Relaxed structures: amorphous Ni50B33W17

A learned potential made each cell by melting and quenching, and DFT then relaxed it at 0 K.

A cell of the glass, with its volume free (B32Ni49W17), relaxed in r2SCAN:
98
Lattice="9.8958 0 0 0 9.8958 0 0 0 9.8958" pbc="T T T"
W 2.445 4.302 0.19
Ni 8.913 0.057 0.301
B 2.72 0.49 0.276
Ni 3.144 7.196 0.3
B 6.538 9.342 0.338
Ni 1.379 8.918 0.419
Ni 8.234 2.457 0.501
B 5.941 2.685 0.594
Ni 4.505 9.466 0.632
Ni 3.767 1.939 1.095
B 4.547 3.843 1.083
Ni 9.816 4.052 1.115
Ni 5.728 7.46 1.224
W 0.91 1.824 1.386
Ni 9.529 7.454 1.375
B 7.618 6.776 1.546
Ni 6.581 1.028 1.574
W 6.583 4.691 1.597
B 8.542 1.095 2.053
Ni 1.317 5.528 2.147
B 4.024 8.145 2.068
Ni 7.533 8.816 2.161
Ni 2.68 0.098 2.267
W 4.036 5.8 2.262
Ni 5.366 2.632 2.783
Ni 7.996 2.947 2.848
Ni 8.685 5.456 2.758
W 2.013 7.679 2.81
W 2.841 3.568 2.86
Ni 5.21 9.512 2.892
W 0.05 9.426 2.975
B 3.856 1.378 3.245
B 8.537 7.439 3.179
B 9.534 1.737 3.639
W 6.485 6.564 3.698
B 5.349 4.426 3.785
Ni 7.792 0.647 3.897
W 0.305 3.923 3.872
Ni 1.651 1.538 3.997
B 7.243 4.466 3.989
B 1.937 5.624 4.114
Ni 4.264 7.644 4.094
Ni 0.162 6.766 4.274
B 6.289 2.97 4.537
B 1.574 9.141 4.549
B 5.887 8.738 4.612
Ni 3.454 9.864 4.636
Ni 5.713 0.963 4.744
Ni 3.803 5.358 4.848
W 3.972 2.748 5.127
B 2.143 4.136 5.109
Ni 8.187 2.731 5.292
W 8.069 8.276 5.259
Ni 2.308 7.304 5.378
Ni 8.249 5.488 5.476
W 9.788 0.367 5.627
Ni 5.928 4.631 5.804
Ni 0.805 2.772 6.04
Ni 5.61 7.182 6.044
B 7.601 0.731 6.075
B 0.322 7.852 6.076
B 1.63 9.051 6.319
B 4.37 0.766 6.359
Ni 0.781 5.466 6.384
Ni 2.359 1.029 6.541
B 9.282 3.929 6.56
Ni 5.991 9.488 6.666
W 6.146 2.223 6.925
Ni 3.633 8.755 6.875
B 7.57 3.971 6.958
Ni 2.614 3.841 7.136
B 4.633 3.917 7.125
B 3.851 2.251 7.308
B 7.096 7.848 7.339
W 3.805 6.05 7.512
Ni 9.002 7.118 7.539
Ni 8.747 2.061 7.583
B 8.7 5.143 7.648
Ni 6.791 5.893 7.771
Ni 8.13 9.521 7.782
W 1.683 7.59 7.997
Ni 0.557 0.095 8.081
B 1.771 5.362 8.209
Ni 4.245 0.668 8.426
Ni 0.286 3.936 8.502
W 5.25 7.944 8.651
W 1.938 2.011 8.834
Ni 6.865 3.771 8.924
Ni 4.512 3.146 8.987
Ni 6.609 1.164 9.102
B 3.109 8.991 9.054
B 9.661 8.237 9.223
B 9.668 1.707 9.275
Ni 8.498 5.498 9.618
Ni 7.692 7.864 9.58
Ni 4.834 5.488 9.69
B 6.67 6.148 9.818
Ni 0.821 6.17 9.781

A cell of the glass, with its volume free (B34Ni51W17), relaxed in r2SCAN:
102
Lattice="10.0264 0 0 0 10.0264 0 0 0 10.0264" pbc="T T T"
B 6.219 8.538 0.041
B 7.4 2.238 0.204
W 8.296 4.95 0.216
Ni 8.163 9.422 0.232
Ni 9.438 1.414 0.289
W 1.447 9.157 0.376
Ni 3.463 0.866 0.535
B 4.268 2.88 0.5
W 5.652 6.164 0.549
Ni 1.204 5.086 0.724
W 4.041 8.37 0.798
Ni 5.705 1.384 0.873
B 8.715 3.017 1.201
Ni 7.67 7.364 1.165
B 3.374 6.041 1.252
B 1.451 1.157 1.356
Ni 2.378 2.966 1.391
B 9.786 8.105 1.639
Ni 6.771 3.542 1.811
Ni 4.506 4.348 1.909
B 9.261 6.376 1.945
Ni 1.728 7.113 1.877
Ni 6.348 9.213 1.96
B 4.127 2.129 2.129
Ni 0.039 10.013 2.189
W 7.805 1.242 2.399
Ni 0.201 2.322 2.43
B 1.005 4.147 2.41
Ni 8.976 4.388 2.663
Ni 2.87 0.378 2.786
B 2.918 8.368 2.833
B 4.563 8.911 2.903
Ni 4.505 6.801 2.952
Ni 2.561 5.15 3.068
W 7.004 5.924 3.12
B 5.255 3.085 3.175
W 8.458 8.339 3.394
W 5.256 0.907 3.697
Ni 0.206 6.266 3.802
B 9.287 0.422 3.914
Ni 3.209 2.844 3.894
Ni 1.147 8.652 3.863
B 2.262 6.945 3.967
Ni 6.936 3.111 4.23
Ni 1.24 1.173 4.338
Ni 0.794 3.711 4.277
Ni 4.98 4.807 4.252
Ni 6.114 8.375 4.255
Ni 9.062 2.178 4.74
Ni 7.439 0.322 4.813
B 4.97 2.92 4.941
B 3.591 6.18 4.907
W 3.635 8.558 4.944
Ni 8.683 4.641 5.059
B 9.633 7.652 5.171
Ni 7.831 6.787 5.419
Ni 1.823 5.416 5.487
B 1.916 2.775 5.559
Ni 9.678 9.571 5.588
B 1.806 9.707 5.63
Ni 5.387 6.7 5.691
B 5.526 9.851 5.683
W 3.555 1.109 5.852
B 9.878 6.017 5.966
B 8.024 3.113 6.175
Ni 1.35 7.876 6.181
Ni 6.53 4.561 6.351
W 6.097 1.91 6.489
W 3.811 4.084 6.479
Ni 1.034 1.142 6.76
Ni 6.858 8.777 6.753
W 0.156 3.546 6.897
Ni 3.315 6.896 6.917
Ni 8.429 1.026 6.966
B 6.734 6.546 7.143
B 2.343 2.613 7.241
Ni 9.202 7.816 7.255
B 5.064 0.036 7.441
Ni 8.596 5.482 7.572
Ni 1.027 6.03 7.691
Ni 5.066 5.658 8.017
B 3.012 5.468 8.125
W 2.853 9.49 8.115
Ni 7.874 3.132 8.203
B 1.149 8.021 8.22
B 8.106 9.295 8.216
B 9.574 1.797 8.281
Ni 5.05 8.11 8.319
W 4.227 2.073 8.404
Ni 10.006 9.73 8.443
B 6.854 5.198 8.554
Ni 6.713 0.771 8.75
Ni 1.86 3.996 8.672
Ni 7.366 7.362 8.833
B 0.065 4.876 8.977
W 1.609 1.633 9.133
B 9.669 3.223 9.344
B 4.908 9.927 9.325
Ni 2.569 6.887 9.421
Ni 5.947 3.622 9.524
W 9.79 7.073 9.737
Ni 3.724 4.675 9.79

A cell of the glass, with its volume free (B32Ni49W17), relaxed in r2SCAN:
98
Lattice="9.9017 0 0 0 9.9017 0 0 0 9.9017" pbc="T T T"
Ni 9.057 7.319 0.054
W 0.641 0.883 0.592
Ni 5.089 0.86 0.558
Ni 4.415 8.157 0.56
B 3.215 1.643 0.784
B 6.215 4.591 0.847
B 5.178 6.059 0.771
B 8.595 2.105 0.934
W 4.11 3.899 0.988
W 1.379 7.823 1.208
Ni 6.581 8.857 1.269
Ni 0.123 3.394 1.411
Ni 1.915 4.98 1.535
Ni 7.177 6.3 1.59
Ni 8.781 9.187 1.737
Ni 6.945 1.459 1.753
Ni 9.585 5.772 1.821
B 5.909 3.09 1.963
Ni 7.753 3.89 2.04
B 5.508 7.235 2.149
Ni 2.719 0.184 2.16
Ni 2.311 2.671 2.182
Ni 3.624 6.494 2.181
B 0.751 9.577 2.52
Ni 4.545 1.782 2.77
Ni 4.749 8.972 2.832
B 1.632 6.377 2.916
B 1.235 1.283 3.102
B 9.355 4.194 3.149
W 8.957 1.566 3.177
B 8.198 5.69 3.31
W 5.647 5.012 3.374
B 3.63 3.531 3.478
W 9.662 7.64 3.586
Ni 6.666 0.218 3.664
Ni 2.577 8.118 3.726
W 6.969 7.656 3.841
Ni 6.485 2.632 3.903
Ni 0.906 3.18 3.915
B 4.592 7.112 3.866
B 3.633 0.074 4.061
Ni 2.973 5.376 4.23
B 8.442 9.484 4.258
Ni 0.496 5.42 4.371
Ni 2.731 1.812 4.525
Ni 0.654 9.812 4.523
Ni 8.468 3.468 4.868
Ni 4.931 1.141 5.134
B 6.376 3.966 5.343
Ni 7.885 5.762 5.308
Ni 5.003 8.632 5.268
B 1.842 4.088 5.434
Ni 4.145 3.598 5.528
B 3.44 7.324 5.479
B 6.913 9.341 5.486
Ni 7.867 1.196 5.595
Ni 1.407 7.588 5.733
W 5.253 6 5.778
B 9.578 6.631 5.789
Ni 0.572 1.882 5.917
Ni 2.824 9.568 5.891
Ni 8.995 8.619 6.053
B 3.424 1.755 6.465
B 0.887 9.743 6.49
Ni 6.847 7.63 6.569
B 8.859 2.559 6.688
Ni 0.1 4.488 6.658
Ni 5.856 2.424 6.899
W 2.808 5.675 6.936
Ni 7.519 3.996 7.134
Ni 2.123 3.26 7.227
B 0.762 6.341 7.196
Ni 4.588 0.326 7.386
B 6.928 5.845 7.492
Ni 6.95 9.719 7.5
Ni 8.78 6.628 7.634
Ni 9.368 0.505 7.755
Ni 1.859 1.01 7.811
B 7.6 1.79 7.788
W 4.259 7.846 7.768
W 1.021 8.282 8.242
B 8.468 8.545 8.248
W 5.195 4.898 8.492
B 6.01 1.181 8.626
W 4.035 2.395 8.636
W 9.373 2.878 8.815
B 2.959 4.414 8.762
W 6.582 7.411 9.112
B 5.446 9.373 9.124
W 0.791 5.332 9.185
B 2.768 7.964 9.399
Ni 3.021 0.008 9.514
W 8.059 5.012 9.457
Ni 7.847 0.625 9.624
Ni 6.595 2.854 9.612
B 9.412 9.216 9.62
Ni 1.868 2.974 9.678
Ni 3.314 6.135 9.688

A cell of the glass, with its volume free (B34Ni51W17), relaxed in r2SCAN:
102
Lattice="10.0405 0 0 0 10.0405 0 0 0 10.0405" pbc="T T T"
Ni 7.359 1.002 0.214
W 5.034 2.64 0.199
Ni 5.845 5.241 0.166
W 10.018 5.179 0.27
W 2.24 6.986 0.322
Ni 1.048 1.189 0.595
B 2.756 2.504 0.568
Ni 3.155 4.567 0.675
B 4.349 6.28 0.827
Ni 9.1 2.52 1.023
Ni 7.733 7.397 1.042
B 6.764 9.243 0.973
Ni 3.094 0.078 1.319
Ni 0.127 7.547 1.292
Ni 4.516 8.226 1.252
B 1.356 9.215 1.367
W 9.165 9.725 1.518
Ni 1.238 3.33 1.61
Ni 5.377 0.628 1.99
W 7.522 4.82 2
Ni 6.755 2.54 2.087
Ni 4.966 4.169 2.324
B 9.311 6.076 2.312
B 7.393 0.679 2.355
B 9.663 4.291 2.386
Ni 5.769 6.492 2.352
B 0.074 1.751 2.498
Ni 3.356 2.19 2.554
Ni 1.207 5.587 2.629
B 2.67 4.122 2.672
Ni 2.361 8.113 2.723
Ni 3.468 5.99 2.861
B 4.309 9.201 2.938
Ni 1.236 0.334 3.049
B 7.928 6.883 3.039
W 6.591 8.756 3.238
B 5.253 2.421 3.372
Ni 8.784 2.841 3.511
Ni 10.006 7.4 3.752
B 2.923 9.69 3.85
Ni 1.217 2.927 3.977
W 8.951 0.017 4.124
Ni 8.891 5.166 4.172
B 4.942 5.613 4.171
Ni 6.847 1.31 4.269
B 1.996 6.872 4.341
Ni 4.518 0.747 4.376
B 2.61 1.499 4.39
B 8.186 7.93 4.528
W 3.747 3.719 4.643
Ni 6.668 6.481 4.6
W 6.505 3.898 4.65
B 3.296 5.904 5.008
W 4.341 8.096 4.952
Ni 1.566 8.715 5.026
B 9.754 3.695 5.13
Ni 1.231 5.178 5.203
B 6.074 9.722 5.272
Ni 0.97 0.946 5.476
B 9.533 8.433 5.512
B 2.962 0.061 5.588
Ni 8.885 1.977 5.759
B 0.689 7.044 5.877
Ni 5.397 2.176 6.127
Ni 8.778 6.621 6.064
Ni 4.892 5.758 6.292
B 7 5.582 6.413
B 9.521 9.982 6.403
Ni 7.441 0.314 6.602
Ni 8.435 4.242 6.633
W 2.759 2.096 6.706
B 7.269 2.528 6.708
Ni 2.566 7.013 6.669
Ni 0.598 3.279 6.83
W 6.673 7.888 6.777
B 4.283 3.744 6.872
Ni 2.587 4.639 7.15
W 4.709 9.928 7.076
B 4.448 7.571 7.344
Ni 2.11 9.476 7.256
Ni 0.011 8.227 7.429
Ni 0.491 5.785 7.736
W 6.11 4.159 7.946
Ni 0.409 0.885 7.954
B 4.478 2.456 8.052
Ni 6.297 1.613 8.28
Ni 8.643 2.303 8.27
B 6.646 9.648 8.326
B 9.464 4.102 8.409
W 8.034 6.131 8.558
Ni 3.942 5.99 8.675
W 3.018 0.995 9.038
B 2.035 5.186 9.004
Ni 3.443 8.472 8.953
Ni 1.403 3.283 9.128
Ni 8.321 8.908 9.15
W 5.864 7.665 9.184
B 9.889 7.288 9.303
Ni 0.933 9.054 9.484
B 9.311 0.851 9.623
Ni 5.213 10.038 9.724
Ni 7.706 3.839 9.778

A cell of the glass, with its volume free (B32Ni49W17), relaxed in r2SCAN:
98
Lattice="9.9116 0 0 0 9.9116 0 0 0 9.9116" pbc="T T T"
B 7.473 9.5 0.113
Ni 5.78 5.944 0.338
Ni 3.47 9.315 0.299
B 4.313 4.469 0.355
Ni 1.932 1.397 0.536
Ni 9.751 2.735 0.511
W 7.53 4.049 0.617
Ni 1.109 8.964 0.762
Ni 5.151 2.581 0.942
Ni 8.086 6.466 0.886
B 0.046 7.231 0.904
Ni 5.79 0.212 1.136
W 0.702 5.073 1.105
B 6.925 8.129 1.136
B 0.127 0.84 1.292
Ni 3.262 6.263 1.301
Ni 5.071 7.874 1.542
W 2.753 3.582 1.796
B 1.522 7.177 1.785
W 7.872 1.567 1.925
W 8.811 8.933 1.967
Ni 5.176 4.679 2.181
B 1.299 0.077 2.434
B 9.201 3.726 2.359
W 3.423 1.061 2.509
Ni 2.871 8.498 2.593
Ni 0.684 2.064 2.745
B 5.719 1.449 2.799
B 6.487 3.154 2.778
Ni 7.562 4.911 2.918
B 4.695 2.96 2.983
W 9.507 6.458 3.084
Ni 6.995 7.343 3.145
Ni 4.507 6.575 3.382
W 5.195 9.244 3.616
Ni 0.812 4.191 3.729
W 2.107 6.459 3.871
Ni 0.856 8.708 4.004
B 1.342 0.721 4.089
Ni 8.374 2.981 4.148
Ni 3.473 4.219 4.069
Ni 9.023 0.441 4.203
B 8.634 8.237 4.222
Ni 6.803 1.067 4.579
Ni 4.54 1.858 4.612
W 5.851 4.369 4.754
B 5.841 6.73 4.768
Ni 2.99 9.76 4.834
B 0.144 2.052 4.864
Ni 2.107 2.411 4.875
B 0.321 5.544 5.124
B 0.156 7.243 5.174
B 4.126 5.821 5.287
Ni 4.12 7.803 5.445
Ni 6.836 8.381 5.398
W 7.985 5.972 5.462
B 3.722 3.007 5.879
Ni 2.175 4.988 5.869
B 7.641 3.7 6.014
Ni 5.116 0.02 6.075
Ni 0.96 0.52 6.086
Ni 1.807 7.885 6.311
Ni 9.091 8.528 6.294
W 9.874 3.77 6.426
W 8.514 1.576 6.61
W 5.933 2.322 6.757
Ni 5.642 6.509 6.826
Ni 4.278 4.484 6.896
B 3.255 6.44 6.879
Ni 3.299 1.381 7.03
B 2.241 3.148 6.951
B 6.416 4.606 6.996
Ni 0.176 6.33 7.114
B 5.762 8.52 7.205
B 7.412 7.547 7.26
B 9.807 9.78 7.639
Ni 7.43 9.572 7.795
B 7.698 3.634 7.886
Ni 3.82 8.151 7.854
Ni 1.025 2.006 8.123
Ni 1.715 4.716 8.142
Ni 7.427 5.796 8.333
Ni 1.719 9.51 8.331
Ni 5.112 0.178 8.521
B 9.095 2.764 8.543
B 4.823 2.04 8.848
Ni 5.681 3.937 8.826
Ni 3.933 5.851 8.767
Ni 9.404 4.72 8.906
W 9.076 7.893 8.908
B 3.212 0.936 8.966
Ni 3.187 3.026 9.025
Ni 6.2 7.965 9.121
W 7.059 1.774 9.226
W 1.698 7.03 9.166
Ni 9.236 0.531 9.422
B 4.216 7.538 9.724
B 2.603 4.864 9.889

A cell of the glass, with its volume free (B34Ni51W17), relaxed in r2SCAN:
102
Lattice="10.0133 0 0 0 10.0133 0 0 0 10.0133" pbc="T T T"
B 3.584 0.943 0.046
Ni 7.03 4.146 0.041
Ni 7.985 0.203 0.072
B 4.979 3.967 0.176
Ni 9.066 5.551 0.498
Ni 4.008 6.897 0.55
Ni 0.123 9.511 1.107
Ni 1.941 1.538 1.189
Ni 1.79 7.585 1.215
B 1.839 3.654 1.277
B 9.81 7.306 1.335
Ni 6.577 6.235 1.417
Ni 6.996 2.16 1.451
W 9.688 3.036 1.544
Ni 3.527 4.723 1.489
B 5.373 8.06 1.601
Ni 3.556 9.345 1.601
Ni 6.067 9.943 1.576
W 4.443 2.019 1.825
B 7.99 4.727 1.993
Ni 7.982 8.378 1.974
Ni 0.742 5.403 2.188
B 8.569 6.486 2.332
B 1.597 9.353 2.387
W 5.777 4.142 2.506
W 8.558 0.712 2.643
B 0.77 1.063 2.689
Ni 4.464 6.666 2.869
Ni 0.217 7.961 3.147
W 2.366 3.288 3.328
Ni 2.704 0.703 3.417
Ni 7.886 3.183 3.351
Ni 5.036 8.968 3.479
B 3.873 4.883 3.649
B 6.934 9.514 3.574
Ni 6.083 1.419 3.796
Ni 8.89 5.263 3.813
W 6.892 7.068 3.926
Ni 0.029 2.412 4.046
B 0.643 4.479 4.036
Ni 2.213 5.932 3.955
W 2.648 8.324 4.123
B 4.099 1.921 4.195
B 5.404 5.515 4.369
Ni 0.476 0.094 4.506
B 7.019 4.719 4.61
Ni 8.504 8.778 4.701
Ni 5.052 3.572 4.902
B 6.964 2.938 5.016
Ni 8.192 1.278 5.155
Ni 4.593 7.195 5.208
Ni 4.039 0.347 5.434
Ni 2.044 1.825 5.522
B 0.881 3.465 5.469
Ni 6.335 9.424 5.549
B 2.083 9.844 5.712
Ni 2.95 4.394 5.791
B 2.643 6.527 5.825
Ni 8.611 6.479 5.797
W 0.699 7.85 5.771
Ni 0.737 5.388 5.888
B 3.853 2.495 6.038
B 9.996 1.946 6.064
B 7.205 7.815 6.17
W 8.563 3.799 6.326
Ni 6.239 5.618 6.306
W 6.025 1.82 6.626
B 4.246 6.105 6.894
W 3.045 8.404 7.102
Ni 8.832 8.874 7.108
Ni 0.811 0.376 7.214
B 4.978 9.793 7.178
Ni 5.499 7.765 7.329
W 1.36 3.257 7.622
W 8.465 1.383 7.731
W 4.631 3.815 7.742
W 3.269 1.211 7.764
Ni 2.429 5.822 7.773
Ni 7.676 6.943 7.896
B 7.682 4.947 8.132
Ni 9.803 5.794 8.1
Ni 6.756 9.626 8.052
B 7.194 3.226 8.158
Ni 0.814 8.027 8.276
B 3.984 6.926 8.562
Ni 5.622 5.824 8.915
B 9.708 9.606 8.874
Ni 9.242 3.633 8.97
W 5.674 1.695 9.345
B 2.547 7.72 9.295
W 4.573 9.094 9.361
Ni 0.094 1.419 9.546
B 3.679 5.121 9.462
Ni 2.033 9.71 9.489
B 7.438 6.18 9.62
Ni 3.177 2.997 9.676
Ni 8.948 7.918 9.659
B 8.023 2.237 9.77
B 1.115 3.051 9.83
Ni 1.608 5.015 9.837
B 0.623 6.714 9.755
Ni 6.628 8.055 9.944
